Relaxed point defects in Tl2Cu2SnS4 (Fmm2)

Each is one defect in a periodic cell, named by the atoms that it adds and removes. Nearby atoms may have rearranged, and its site needn't be the most stable one. Unless it was free, the lattice is the bulk crystal's, which may come from another functional.

One S vacancy (Cu12S23Sn6Tl12, charge -2), loosely relaxed in r2SCAN+rVV10:
53
Lattice="10.6066 0 0 0 5.7461 9.7538 0 -5.7461 9.7538" pbc="T T T"
S 3.332 0.285 1.687
S 7.433 0.456 1.735
Sn 10.583 0.632 3.265
Cu 6.675 0.098 3.837
Cu 3.927 0.042 3.856
S 5.289 1.775 4.784
S 5.319 -1.656 4.933
S 8.784 -0.083 4.923
S 1.811 -0.047 4.916
Tl 2.596 2.805 6.349
Tl 7.97 2.772 6.33
Tl 2.739 -2.877 6.421
Tl 7.986 -2.841 6.417
Sn 5.289 0.136 6.604
Cu 1.294 -0.074 7.108
Cu 9.319 -0.095 7.106
S 5.276 3.636 7.651
S 3.419 -0.09 8.139
S 7.171 0.02 8.132
S 10.584 1.714 8.194
S 5.29 -4.353 8.301
S 0 -1.797 8.255
Tl 7.605 -3.004 9.607
Tl 2.871 2.742 9.582
Tl 7.758 2.761 9.595
Tl 2.909 -3.077 9.675
Sn 10.6 -0.018 9.898
Sn 5.409 5.196 10.091
Cu 1.567 5.219 10.242
Cu 3.982 0.047 10.334
Cu 6.59 0.017 10.33
Cu 9.128 5.278 10.26
S 1.885 0.112 11.392
S 8.7 0.102 11.385
S 5.284 1.784 11.444
S 5.294 -1.699 11.481
S 0.034 4.229 11.524
Tl 8.002 3.255 12.849
Tl 2.57 -2.847 12.885
Tl 8.016 -2.702 12.883
Tl 2.534 3.212 12.911
Sn 5.278 0.085 13.177
Cu 1.297 0.088 13.577
Cu 9.283 0.199 13.579
S 0.003 -1.659 14.64
S 3.376 0.056 14.635
S 7.194 0.069 14.625
S 10.581 1.804 14.764
Sn 10.599 0 16.418
Cu 3.995 -0.262 16.824
Cu 6.598 -0.233 16.817
S 1.925 0.012 17.87
S 8.679 -0.008 17.882

One Cu vacancy (Cu11S24Sn6Tl12, charge -1), relaxed in r2SCAN+rVV10:
53
Lattice="10.6066 0 0 0 5.7461 9.7538 0 -5.7461 9.7538" pbc="T T T"
Sn 5.265 -0.005 0.138
Cu 9.332 0.002 0.58
S 3.377 -0.012 1.62
S 7.194 0.022 1.592
Sn 0.046 0.019 3.305
Cu 4.038 -0.006 3.771
Cu 6.657 0 3.789
S 1.913 0.012 4.84
S 8.754 -0.009 4.828
S 5.35 -1.742 4.916
S 5.308 1.727 4.921
Tl 7.984 -2.884 6.447
Tl 7.963 2.888 6.426
Tl 2.723 -2.863 6.496
Tl 2.728 2.821 6.548
Sn 5.299 -0.011 6.632
Cu 1.305 -0.032 7.023
Cu 9.304 -0.019 7.013
S 0.006 -1.745 8.149
S 3.393 -0.007 8.102
S 7.213 0.016 8.099
S 10.569 1.718 8.134
S 5.296 -4.019 8.166
S 5.335 4.014 8.16
Tl 7.886 -2.889 9.685
Tl 7.896 2.881 9.702
Tl 2.325 -3.193 9.786
Tl 2.278 3.26 9.756
Sn 0.01 -0.003 9.865
Cu 3.969 -0.011 10.277
Cu 6.6 -0.014 10.277
S 1.901 0.023 11.345
S 5.302 -1.743 11.386
S 8.708 -0.005 11.354
S 5.275 1.739 11.377
S 10.469 -3.928 11.465
S 10.517 3.966 11.458
Tl 8.003 2.895 12.937
Tl 8.013 -2.86 12.968
Tl 2.72 -2.845 12.971
Tl 2.711 2.845 12.963
Sn 5.352 0.008 13.086
Cu 1.327 -0.019 13.531
Cu 9.321 0.004 13.54
S 3.446 -0.015 14.566
S 7.228 0.022 14.622
S 0.051 -1.74 14.667
S 0.016 1.739 14.659
Sn 0.055 0.002 16.371
Cu 4.008 -0.006 16.75
Cu 6.642 -0.003 16.822
S 1.952 0.036 17.832
S 8.768 -0.004 17.878

One Sn vacancy (Cu12S24Sn5Tl12, charge -4), relaxed in r2SCAN+rVV10:
53
Lattice="10.6066 0 0 0 5.7461 9.7538 0 -5.7461 9.7538" pbc="T T T"
Sn 5.305 -0.004 0.101
Cu 1.275 0.018 0.72
Cu 9.33 -0.032 0.719
S 3.446 -0.032 1.637
S 7.162 0.025 1.637
Cu 3.988 -0.016 3.881
Cu 6.62 -0.012 3.88
S 1.857 0.038 4.768
S 8.752 -0.046 4.768
S 5.316 -1.778 4.981
S 5.293 1.768 4.977
Tl 2.725 -2.812 6.364
Tl 7.917 -2.747 6.409
Tl 2.7 2.747 6.402
Tl 7.878 2.812 6.357
Sn 5.306 -0.001 6.646
Cu 1.318 -0.028 6.932
Cu 9.294 0.021 6.931
S 5.284 -4.025 8.137
S 0.029 -1.694 8.085
S 10.579 1.692 8.082
S 5.33 4.016 8.136
S 3.411 -0.001 8.151
S 7.201 0.005 8.15
Tl 2.591 -2.852 9.734
Tl 8.087 -2.882 9.718
Tl 8.018 2.846 9.732
Tl 2.518 2.876 9.714
Sn 0 0.002 9.847
Cu 4.011 -0.002 10.342
Cu 6.597 -0.003 10.341
S 10.601 -3.873 11.079
S 0.006 3.859 11.082
S 5.319 -1.745 11.44
S 1.882 0.032 11.359
S 8.726 -0.031 11.361
S 5.288 1.748 11.441
Tl 2.142 -3.273 12.938
Tl 8.462 3.261 12.941
Tl 8.552 -3.312 12.984
Tl 2.059 3.296 12.981
Sn 5.304 0.001 13.125
Cu 1.308 -0.018 13.549
Cu 9.3 0.008 13.55
S 3.394 -0.002 14.608
S 7.214 0.012 14.607
S 0.024 -1.706 14.75
S 10.585 1.701 14.754
Sn 0.005 -0.003 16.489
Cu 3.97 -0.02 16.793
Cu 6.647 0.007 16.794
S 1.914 0.001 17.932
S 8.7 -0.009 17.93

One Sn vacancy (Cu12S24Sn5Tl12, charge -3, atomic moments summing to 0.9 μB), relaxed in r2SCAN+rVV10:
53
Lattice="10.6066 0 0 0 5.7461 9.7538 0 -5.7461 9.7538" pbc="T T T"
Sn 5.305 -0.005 0.122
Cu 1.287 0.026 0.687
Cu 9.322 -0.039 0.688
S 3.435 -0.045 1.651
S 7.174 0.036 1.651
Cu 4.005 -0.032 3.895
Cu 6.603 0.01 3.894
S 8.744 -0.057 4.758
S 1.863 0.047 4.758
S 5.31 -1.764 4.986
S 5.299 1.753 4.98
Tl 2.73 -2.849 6.361
Tl 7.921 -2.771 6.413
Tl 2.694 2.772 6.404
Tl 7.872 2.855 6.353
Sn 5.306 -0.003 6.676
Cu 1.305 -0.02 6.91
Cu 9.304 0.016 6.91
S 0.027 -1.686 8.076
S 10.582 1.681 8.075
S 5.285 -4.026 8.162
S 3.403 -0.002 8.155
S 7.208 0.006 8.156
S 5.326 4.016 8.161
Tl 2.63 -2.819 9.725
Tl 8.035 -2.848 9.72
Tl 2.569 2.844 9.714
Tl 7.984 2.811 9.723
Sn 0.001 -0.002 9.854
Cu 4.013 -0.004 10.346
Cu 6.595 0.001 10.346
S 10.59 -3.916 11.057
S 0.019 3.903 11.061
S 5.315 -1.746 11.443
S 1.88 0.039 11.366
S 8.728 -0.038 11.367
S 5.293 1.75 11.443
Tl 2.142 -3.249 12.921
Tl 8.462 3.234 12.925
Tl 8.566 -3.295 12.977
Tl 2.046 3.279 12.977
Sn 5.304 0.002 13.129
Cu 1.305 -0.024 13.556
Cu 9.302 0.008 13.559
S 3.394 0.001 14.611
S 7.215 0.011 14.612
S 0.03 -1.705 14.76
S 10.579 1.7 14.762
Sn 0.003 -0.002 16.499
Cu 3.991 -0.031 16.791
Cu 6.623 0.017 16.794
S 1.934 0.014 17.924
S 8.679 -0.023 17.924

One interstitial S atom (Cu12S25Sn6Tl12, charge -2), relaxed in r2SCAN+rVV10:
55
Lattice="10.6066 0 0 0 5.7461 9.7538 0 -5.7461 9.7538" pbc="T T T"
Cu 9.223 0.238 0.507
Cu 1.368 0.242 0.556
S 7.205 -0.037 1.632
S 3.41 -0.01 1.661
Sn 10.545 0.045 3.591
Cu 6.68 -0.39 3.777
Cu 4.035 0.189 3.833
S 1.916 0.071 4.948
S 5.278 -1.699 5.017
S 8.6 0.082 4.993
S 5.171 1.826 5.051
Tl 2.542 -2.944 6.332
Tl 7.931 -2.986 6.401
Tl 8.06 2.865 6.419
Tl 2.53 2.855 6.458
Sn 5.28 0.058 6.717
Cu 9.224 -0.276 7.143
Cu 1.283 -0.201 7.099
S 10.556 1.577 8.02
S 5.296 4.106 7.982
S 3.371 -0.114 8.168
S 7.161 -0.074 8.209
S 5.293 -4.003 8.264
S 10.603 -1.854 8.3
Tl 2.733 2.851 9.547
Tl 7.84 2.869 9.542
Tl 2.87 -2.78 9.74
Tl 7.807 -2.759 9.763
Sn 10.585 0.033 9.889
Sn 5.296 5.605 9.885
Cu 6.583 0.091 10.442
Cu 3.983 0.166 10.369
S 0.008 4.06 10.388
S 5.31 2.069 10.769
S 8.708 -0.003 11.421
S 1.87 0.117 11.405
S 10.564 -4.111 11.524
S 5.233 -1.482 11.582
S 10.535 3.507 12.367
Tl 7.608 2.641 12.838
Tl 3.073 2.935 12.804
Tl 2.632 -2.696 12.938
Tl 7.527 -2.812 13.003
Sn 5.177 0.482 13.331
Cu 9.298 -0.034 13.617
Cu 1.387 0.298 13.6
S 10.537 -1.798 14.742
S 3.246 -0.379 14.744
S 7.226 -0.285 14.651
S 10.552 1.726 14.745
Sn 0.001 -0.028 16.423
Cu 6.587 0.089 16.764
Cu 3.998 0.184 16.78
S 8.671 0.108 17.846
S 1.906 0.155 17.887

One interstitial Cu atom (Cu13S24Sn6Tl12, charge +1), loosely relaxed in r2SCAN+rVV10:
55
Lattice="10.6066 0 0 0 5.7461 9.7538 0 -5.7461 9.7538" pbc="T T T"
Sn 5.273 -0.07 0.166
S 3.358 -0.126 1.632
S 7.177 0.062 1.649
Sn 10.598 0.02 3.44
Cu 3.972 -0.187 3.803
Cu 6.576 0.085 3.832
S 5.292 -1.801 4.921
S 1.906 -0.099 4.905
S 8.664 -0.044 4.887
S 5.282 1.674 5.02
Tl 7.655 3.036 6.41
Tl 2.595 -2.87 6.535
Tl 8.228 -2.751 6.507
Tl 2.722 2.939 6.523
Sn 5.266 -0.113 6.669
Cu 1.53 0.398 7.026
Cu 9.039 0.545 6.985
S 5.246 -4.067 8.19
S 3.39 -0.206 8.197
S 7.172 -0.116 8.162
S 5.342 3.951 8.219
S 10.601 1.478 8.251
S 0.034 -2.228 8.416
Cu 10.122 -4.19 9.478
Tl 7.952 2.593 9.673
Tl 2.747 2.656 9.732
Tl 2.721 -3.032 9.846
Tl 7.521 -2.844 9.796
Sn 10.597 -0.319 9.906
Cu 1.286 5.316 10.241
Cu 6.523 0.088 10.34
Cu 9.107 5.15 10.333
Cu 3.928 -0.167 10.398
S 1.844 -0.073 11.439
S 8.66 -0.122 11.359
S 5.288 -1.755 11.541
S 5.261 1.704 11.484
S 10.601 3.97 11.54
S 0.02 -3.858 11.646
Tl 2.74 -2.972 13.038
Tl 8.201 -2.771 13.027
Tl 2.578 2.742 13.044
Tl 7.706 3.038 12.951
Sn 5.299 -0.014 13.235
Cu 9.152 0.513 13.415
Cu 1.201 -0.302 13.589
S 3.368 0.003 14.669
S 7.237 0.037 14.68
S 10.585 1.65 14.698
S 0.108 -1.949 14.827
Sn 0.026 -0.127 16.368
Cu 4.023 -0.174 16.824
Cu 6.688 0.241 16.854
S 1.897 0.003 17.904
S 8.781 0.065 17.963

One interstitial Tl atom (Cu12S24Sn6Tl13, charge +3), loosely relaxed in r2SCAN+rVV10:
55
Lattice="10.6066 0 0 0 5.7461 9.7538 0 -5.7461 9.7538" pbc="T T T"
Sn 5.311 0.015 0.151
Cu 9.364 -0.049 0.474
Cu 1.364 0.073 0.523
S 7.273 -0.036 1.545
S 3.407 -0.143 1.631
Sn 0.069 -0.023 3.326
Cu 4.022 0.428 3.724
Cu 6.684 0.369 3.694
S 5.346 -1.379 4.634
S 8.757 -0.037 4.804
S 1.944 0.086 4.831
S 5.375 1.884 4.891
Tl 8.266 2.71 6.255
Tl 8.601 -2.672 6.375
Tl 2.413 -2.635 6.402
Tl 2.746 2.959 6.428
Sn 5.356 0.137 6.621
Cu 9.413 0.119 6.978
Cu 1.385 0.241 7.016
S 7.282 0.041 8.05
S 0.099 -1.613 8.123
S 3.452 -0.006 8.069
S 0.047 1.847 8.144
S 5.343 4.148 8.064
S 5.044 -3.769 8.514
Tl 7.862 -2.83 9.512
Tl 2.666 2.89 9.647
Tl 7.908 2.909 9.56
Tl 2.539 -2.823 9.727
Sn 0.035 0.121 9.867
Cu 4.025 0.02 10.248
Cu 6.635 0.031 10.219
S 5.342 -1.795 11.258
S 8.73 0.033 11.305
S 1.958 0.15 11.327
S 10.596 -4.02 11.388
S 5.343 1.692 11.416
S 0.054 4.007 11.357
Tl 8.098 -2.837 12.739
Tl 8.076 2.889 12.801
Tl 2.54 -2.809 12.857
Tl 2.787 2.887 12.921
Sn 5.367 -0.16 12.998
Cu 9.44 -0.143 13.442
Cu 1.427 0.018 13.509
S 7.344 -0.075 14.465
S 0.108 -1.702 14.628
S 3.509 -0.067 14.592
S 0.09 1.728 14.586
Tl 5.708 1.976 15.624
Sn 0.068 0.022 16.356
Cu 6.955 -0.608 16.618
Cu 4.03 0.185 16.829
S 1.939 0.068 17.849
S 8.744 0.129 17.801

One interstitial Tl atom (Cu12S24Sn6Tl13, charge +1), relaxed in r2SCAN+rVV10:
55
Lattice="10.6066 0 0 0 5.7461 9.7538 0 -5.7461 9.7538" pbc="T T T"
Cu 1.294 -0.065 0.528
Cu 9.318 0.049 0.528
S 3.405 -0.083 1.555
S 7.227 -0.093 1.569
Sn 0.006 0.1 3.372
Cu 4.075 0.001 3.699
Cu 6.625 0.24 3.699
S 2.021 0.286 4.721
S 8.642 -0.024 4.808
S 5.334 -1.716 4.863
S 5.297 1.754 4.905
Tl 0.24 -1.704 6.27
Tl 7.771 3.058 6.318
Tl 3.123 -3.047 6.405
Tl 7.726 -2.977 6.445
Tl 2.799 3.096 6.36
Sn 5.303 -0.001 6.599
Cu 8.963 0.602 6.926
Cu 1.66 0.651 6.932
S 5.321 -4.11 8.126
S 3.418 -0.141 8.1
S 7.171 -0.087 8.12
S 10.595 1.548 8.124
S 5.323 3.916 8.139
S 10.535 -2.271 8.951
Tl 2.637 2.801 9.65
Tl 8.023 2.834 9.645
Tl 2.713 -2.922 9.682
Tl 7.765 -2.867 9.717
Sn 10.588 -0.116 9.944
Sn 5.317 5.644 9.869
Cu 4.004 0.038 10.276
Cu 6.593 0.073 10.301
S 10.554 -3.978 11.427
S 5.313 -1.68 11.437
S 1.916 0.108 11.366
S 8.666 0.096 11.375
S 5.267 1.806 11.396
S 0.032 4.041 11.463
Tl 2.639 -2.828 12.822
Tl 7.989 -2.849 12.869
Tl 7.987 2.884 12.915
Tl 2.5 2.904 12.969
Sn 5.28 0.072 13.102
Cu 9.237 -0.263 13.528
Cu 1.289 -0.157 13.518
S 10.514 1.553 14.528
S 3.386 0.031 14.607
S 7.171 0.086 14.606
S 0.017 -1.836 14.682
Sn 10.601 -0.053 16.362
Cu 4.005 -0.103 16.81
Cu 6.616 -0.099 16.788
S 1.889 0.043 17.858
S 8.712 -0.008 17.862

One interstitial Tl atom (Cu12S24Sn6Tl13, charge +2, atomic moments summing to 0.8 μB), loosely relaxed in r2SCAN+rVV10:
55
Lattice="10.6066 0 0 0 5.7461 9.7538 0 -5.7461 9.7538" pbc="T T T"
Cu 1.29 -0.077 0.529
Cu 9.318 0.043 0.527
S 3.392 -0.092 1.57
S 7.222 -0.064 1.576
Sn 10.589 0.105 3.342
Cu 4.04 0.058 3.72
Cu 6.578 0.254 3.7
S 8.612 0.018 4.78
S 1.974 0.154 4.76
S 5.3 -1.703 4.869
S 5.274 1.75 4.93
Tl 0.06 -1.716 6.231
Tl 7.767 3.059 6.308
Tl 3.045 -3.038 6.426
Tl 7.613 -3.007 6.407
Tl 2.789 3.094 6.379
Sn 5.3 -0.009 6.627
Cu 1.654 0.625 6.935
Cu 8.993 0.604 6.902
S 5.3 -4.113 8.136
S 3.414 -0.147 8.12
S 7.192 -0.077 8.113
S 10.602 1.556 8.129
S 5.323 3.918 8.148
S 0.043 -2.255 8.895
Tl 2.635 2.809 9.649
Tl 8.027 2.833 9.631
Tl 2.792 -2.915 9.723
Tl 7.831 -2.879 9.661
Sn 0.012 -0.105 9.942
Sn 5.309 5.643 9.879
Cu 4.011 0.024 10.293
Cu 6.598 0.042 10.298
S 10.567 -3.967 11.404
S 1.931 0.138 11.383
S 8.685 0.095 11.368
S 5.292 1.794 11.39
S 5.326 -1.689 11.455
S 0.018 4.043 11.45
Tl 7.976 -2.835 12.841
Tl 2.67 -2.866 12.851
Tl 7.963 2.916 12.893
Tl 2.555 2.906 12.95
Sn 5.3 0.078 13.11
Cu 1.319 -0.235 13.522
Cu 9.292 -0.209 13.525
S 10.58 1.554 14.525
S 3.409 0.039 14.613
S 7.199 0.076 14.606
S 0.018 -1.791 14.689
Sn 10.604 -0.033 16.401
Cu 4.005 -0.118 16.807
Cu 6.598 -0.115 16.784
S 8.697 0.006 17.864
S 1.901 0.055 17.871

One interstitial Sn atom (Cu12S24Sn7Tl12, charge +2), loosely relaxed in r2SCAN+rVV10:
55
Lattice="10.6066 0 0 0 5.7461 9.7538 0 -5.7461 9.7538" pbc="T T T"
Cu 1.295 0.005 0.539
Cu 9.31 0.049 0.525
S 3.404 -0.083 1.563
S 7.231 -0.094 1.588
Sn 0.005 0.129 3.305
Cu 4.066 0.035 3.708
Cu 6.622 0.164 3.731
S 1.988 0.183 4.722
S 8.69 -0.124 4.803
S 5.316 -1.72 4.873
S 5.307 1.731 4.907
Tl 7.794 3.031 6.325
Tl 3.107 -3.056 6.398
Sn 0.251 -1.663 6.354
Tl 2.806 3.101 6.355
Tl 7.655 -3.015 6.451
Sn 5.307 -0.002 6.619
Cu 9.014 0.518 6.896
Cu 1.664 0.633 6.92
S 5.3 -4.124 8.144
S 3.412 -0.15 8.11
S 7.191 -0.077 8.122
S 10.595 1.504 8.132
S 5.313 3.9 8.134
S 10.546 -2.309 8.786
Tl 2.593 2.815 9.635
Tl 8.03 2.829 9.638
Tl 2.778 -2.937 9.696
Tl 7.734 -2.872 9.707
Sn 10.595 -0.184 9.923
Sn 5.321 5.612 9.881
Cu 3.996 0.108 10.28
Cu 6.592 0.096 10.304
S 10.557 -3.936 11.375
S 5.312 -1.672 11.45
S 8.683 0.039 11.366
S 1.902 0.059 11.365
S 5.268 1.815 11.382
S 0.031 4.051 11.433
Tl 2.66 -2.815 12.836
Tl 7.939 -2.851 12.87
Tl 2.544 2.928 12.925
Tl 7.995 2.874 12.89
Sn 5.283 0.095 13.099
Cu 9.243 -0.221 13.533
Cu 1.289 -0.088 13.531
S 3.38 0.051 14.607
S 7.178 0.075 14.604
S 0.019 -1.714 14.675
S 10.518 1.723 14.675
Sn 10.592 -0.01 16.419
Cu 4.004 -0.09 16.808
Cu 6.597 -0.137 16.779
S 1.902 0.03 17.871
S 8.684 -0.005 17.87

Cu in place of one S atom (Cu13S23Sn6Tl12, charge +1), loosely relaxed in r2SCAN+rVV10:
54
Lattice="10.6066 0 0 0 5.7461 9.7538 0 -5.7461 9.7538" pbc="T T T"
S 3.409 -0.004 1.587
S 7.214 0.062 1.588
Sn 0.012 0.431 3.263
Cu 6.596 0.049 3.77
Cu 3.981 0.147 3.773
S 1.889 -0.021 4.802
S 8.713 -0.023 4.775
S 5.322 -1.724 4.855
S 5.294 1.761 4.954
Tl 7.823 3.012 6.346
Tl 2.774 2.972 6.391
Tl 2.611 -2.905 6.453
Tl 8.126 -2.829 6.458
Sn 5.303 -0.052 6.604
Cu 1.561 0.402 6.933
Cu 9.04 0.461 6.883
S 5.281 -4.114 8.071
S 3.418 -0.149 8.134
S 7.181 -0.043 8.131
S 10.595 1.324 8.194
S 5.331 3.924 8.174
S 0.003 -2.549 9.138
Tl 7.56 -2.82 9.634
Tl 2.653 2.67 9.64
Tl 7.989 2.702 9.637
Tl 3.001 -2.915 9.726
Sn 5.311 5.675 9.858
Sn 10.6 -0.306 10.005
Cu 1.368 5.39 10.212
Cu 9.245 5.41 10.242
Cu 4.009 -0.007 10.327
Cu 6.595 0.088 10.329
Cu 10.603 -3.794 10.968
S 1.913 0.102 11.415
S 8.688 0.067 11.416
S 5.286 1.804 11.381
S 0.021 4.143 11.501
S 5.313 -1.68 11.552
Tl 7.977 -2.854 12.842
Tl 2.544 -2.763 12.879
Tl 8.01 3.005 12.915
Tl 2.58 3.035 12.96
Sn 5.307 0.144 13.164
Cu 1.293 -0.007 13.588
Cu 9.297 -0.032 13.591
S 3.396 0.058 14.626
S 7.214 0.126 14.63
S 0.006 -1.744 14.678
S 10.595 1.757 14.707
Sn 0.002 -0.006 16.397
Cu 4.008 -0.138 16.779
Cu 6.624 -0.105 16.786
S 1.925 0.024 17.858
S 8.696 0.05 17.873

Cu in place of one S atom (Cu13S23Sn6Tl12, charge -1), relaxed in r2SCAN+rVV10:
54
Lattice="10.6066 0 0 0 5.7461 9.7538 0 -5.7461 9.7538" pbc="T T T"
Cu 1.284 -0.261 0.495
Cu 9.318 -0.249 0.513
S 7.225 0.033 1.607
S 3.385 0.067 1.599
Sn 0.025 0.43 3.522
Cu 3.958 0.107 3.796
Cu 6.613 0.114 3.789
S 5.322 -1.673 4.9
S 8.653 -0.075 4.943
S 5.276 1.809 4.907
S 1.956 -0.116 4.969
Tl 7.956 2.862 6.339
Tl 2.632 2.87 6.384
Tl 2.835 -2.869 6.513
Tl 7.84 -2.787 6.503
Sn 5.29 0.068 6.624
Cu 1.365 0.192 7.113
Cu 9.298 0.223 7.071
S 5.311 -4.015 8.082
S 10.604 -1.59 8.063
S 7.184 0.018 8.127
S 3.438 -0.086 8.17
S 10.602 1.834 8.215
S 5.31 4.031 8.227
Tl 2.042 -3.05 9.617
Tl 8.48 -3.056 9.598
Tl 2.84 2.715 9.713
Tl 7.8 2.739 9.705
Sn 5.304 -5.637 9.878
Sn 0 0.059 9.884
Cu 6.616 -0.267 10.284
Cu 4.008 -0.195 10.341
Cu 10.552 -3.923 11.147
S 1.902 0.041 11.372
S 8.701 -0.005 11.363
S 5.3 1.651 11.402
S 5.336 -1.865 11.479
S 0.022 4.184 11.593
Tl 2.598 -2.884 12.801
Tl 8.012 -2.923 12.798
Tl 2.537 3.008 13.02
Tl 8.045 2.98 12.968
Sn 5.308 -0.053 13.127
Cu 9.3 0.013 13.545
Cu 1.298 0.015 13.556
S 3.4 -0.025 14.604
S 7.21 0.021 14.604
S 0.014 -1.761 14.67
S 10.589 1.722 14.696
Sn 10.604 -0.017 16.378
Cu 4.012 -0.028 16.782
Cu 6.603 -0.039 16.78
S 8.691 -0.091 17.856
S 1.914 -0.042 17.855

Cu in place of one S atom (Cu13S23Sn6Tl12, charge -3), loosely relaxed in r2SCAN+rVV10:
54
Lattice="10.6066 0 0 0 5.7461 9.7538 0 -5.7461 9.7538" pbc="T T T"
Sn 5.29 -0.036 0.108
S 3.447 0.063 1.687
S 7.147 0.06 1.675
Sn 10.555 0.35 3.254
Cu 6.599 -0.004 3.869
Cu 3.932 0.055 3.89
S 5.288 -1.731 4.921
S 8.717 -0.082 4.875
S 1.818 0.005 4.866
S 5.257 1.782 4.952
Tl 8.51 2.895 6.231
Tl 2.163 2.958 6.24
Tl 2.309 -2.78 6.391
Tl 8.193 -2.843 6.448
Sn 5.301 0.02 6.623
Cu 9.316 0.116 7.11
Cu 1.288 0.181 7.112
S 10.58 1.929 7.938
S 0.004 -1.619 8.015
S 3.406 -0.03 8.125
S 7.195 -0.016 8.125
S 5.298 4.022 8.126
S 5.325 -3.922 8.308
Tl 2.39 2.628 9.515
Tl 8.16 2.62 9.523
Tl 2.873 -2.89 9.634
Tl 7.868 -3.019 9.674
Cu 1.55 5.226 10.247
Cu 6.677 -0.091 10.342
Cu 4.011 0.112 10.317
Cu 9.044 5.192 10.282
Sn 0.009 -1.234 10.477
S 1.852 0.261 11.263
S 8.766 0.271 11.257
S 5.283 1.806 11.409
S 0.022 4.111 11.444
S 5.322 -1.648 11.493
Cu 10.504 -3.12 12.077
Tl 7.663 -2.864 12.933
Tl 2.765 -2.805 12.857
Tl 2.622 2.969 12.92
Tl 8.041 2.953 12.912
Sn 5.283 0.14 13.183
Cu 1.285 0.097 13.493
Cu 9.242 0.055 13.499
S 10.577 -1.865 13.921
S 3.362 0.091 14.646
S 7.203 0.092 14.646
S 10.567 1.653 14.714
Sn 0.075 -0.262 16.524
Cu 6.766 -0.301 16.818
Cu 3.91 -0.167 16.822
S 8.671 0.29 18.005
S 2.007 0.425 18.041

Cu in place of one S atom (Cu13S23Sn6Tl12, charge -2, atomic moments summing to 0.7 μB), loosely relaxed in r2SCAN+rVV10:
54
Lattice="10.6066 0 0 0 5.7461 9.7538 0 -5.7461 9.7538" pbc="T T T"
Sn 5.302 -0.059 0.12
S 3.435 0.074 1.661
S 7.168 0.106 1.669
Sn 10.575 0.35 3.337
Cu 6.611 0.012 3.862
Cu 3.941 0.072 3.865
S 5.294 -1.729 4.907
S 8.713 -0.123 4.918
S 1.847 -0.045 4.914
S 5.266 1.774 4.94
Tl 8.313 2.814 6.223
Tl 2.425 2.902 6.28
Tl 8.246 -2.86 6.423
Tl 2.317 -2.782 6.397
Sn 5.302 0.003 6.617
Cu 1.283 0.231 7.156
Cu 9.321 0.158 7.153
S 10.585 2.046 7.838
S 0.008 -1.569 8.078
S 3.413 -0.053 8.119
S 7.179 0.01 8.126
S 5.307 3.973 8.164
S 5.281 -3.968 8.271
Tl 2.339 2.6 9.535
Tl 8.252 2.622 9.538
Tl 2.855 -2.925 9.595
Tl 7.741 -2.917 9.574
Cu 1.531 5.222 10.226
Cu 6.61 -0.043 10.328
Cu 3.977 0.082 10.307
Cu 9.062 5.231 10.266
Sn 10.593 -1.258 10.55
S 1.846 0.255 11.278
S 8.734 0.251 11.255
S 5.275 1.788 11.392
S 5.299 -1.679 11.482
S 0.015 4.164 11.487
Cu 10.51 -3.076 12.245
Tl 2.754 -2.801 12.828
Tl 7.699 -2.826 12.853
Tl 2.692 3.008 12.912
Tl 7.953 3.008 12.878
Sn 5.295 0.129 13.168
Cu 9.235 0.127 13.47
Cu 1.36 0.15 13.5
S 10.597 -1.736 14.063
S 3.405 0.078 14.649
S 7.2 0.081 14.635
S 10.587 1.648 14.75
Sn 0.032 -0.273 16.46
Cu 6.741 -0.393 16.782
Cu 3.957 -0.204 16.816
S 8.663 0.192 17.954
S 1.976 0.26 17.965

Cu in place of one Sn atom (Cu13S24Sn5Tl12, charge -3), relaxed in r2SCAN+rVV10:
54
Lattice="10.6066 0 0 0 5.7461 9.7538 0 -5.7461 9.7538" pbc="T T T"
Sn 5.306 -0.002 0.102
Cu 1.293 0.02 0.706
Cu 9.317 -0.031 0.706
S 3.439 -0.022 1.623
S 7.173 0.025 1.624
Cu 10.605 0.041 3.216
Cu 3.952 -0.025 3.861
Cu 6.66 -0.005 3.86
S 1.802 0.012 4.721
S 8.807 -0.018 4.727
S 5.329 -1.756 4.943
S 5.284 1.749 4.941
Tl 2.724 -2.834 6.42
Tl 7.881 2.833 6.418
Tl 7.906 -2.781 6.468
Tl 2.712 2.778 6.464
Sn 5.306 -0.005 6.627
Cu 1.303 -0.028 6.908
Cu 9.307 0.013 6.915
S 5.286 -4.021 8.138
S 0.035 -1.714 8.104
S 3.396 -0.003 8.106
S 7.213 0.008 8.108
S 10.575 1.707 8.1
S 5.329 4.014 8.137
Tl 8.126 -2.918 9.742
Tl 2.467 2.92 9.735
Tl 2.575 -2.87 9.767
Sn 0.002 0 9.846
Tl 8.052 2.87 9.761
Cu 4.008 0 10.299
Cu 6.603 -0.013 10.299
S 10.592 -3.933 11.277
S 1.888 0.022 11.345
S 8.722 -0.015 11.348
S 0.016 3.923 11.278
S 5.327 -1.741 11.412
S 5.286 1.739 11.406
Tl 2.323 -3.14 12.985
Tl 8.347 -3.134 13.007
Tl 2.267 3.123 13.003
Tl 8.283 3.133 12.984
Sn 5.305 0.003 13.106
Cu 1.306 -0.034 13.535
Cu 9.304 0.008 13.54
S 3.396 -0.017 14.6
S 7.214 0.025 14.601
S 0.023 -1.717 14.731
S 10.587 1.714 14.73
Sn 0.004 -0.004 16.452
Cu 3.972 -0.017 16.787
Cu 6.649 0.001 16.79
S 1.901 0.021 17.928
S 8.716 -0.018 17.928
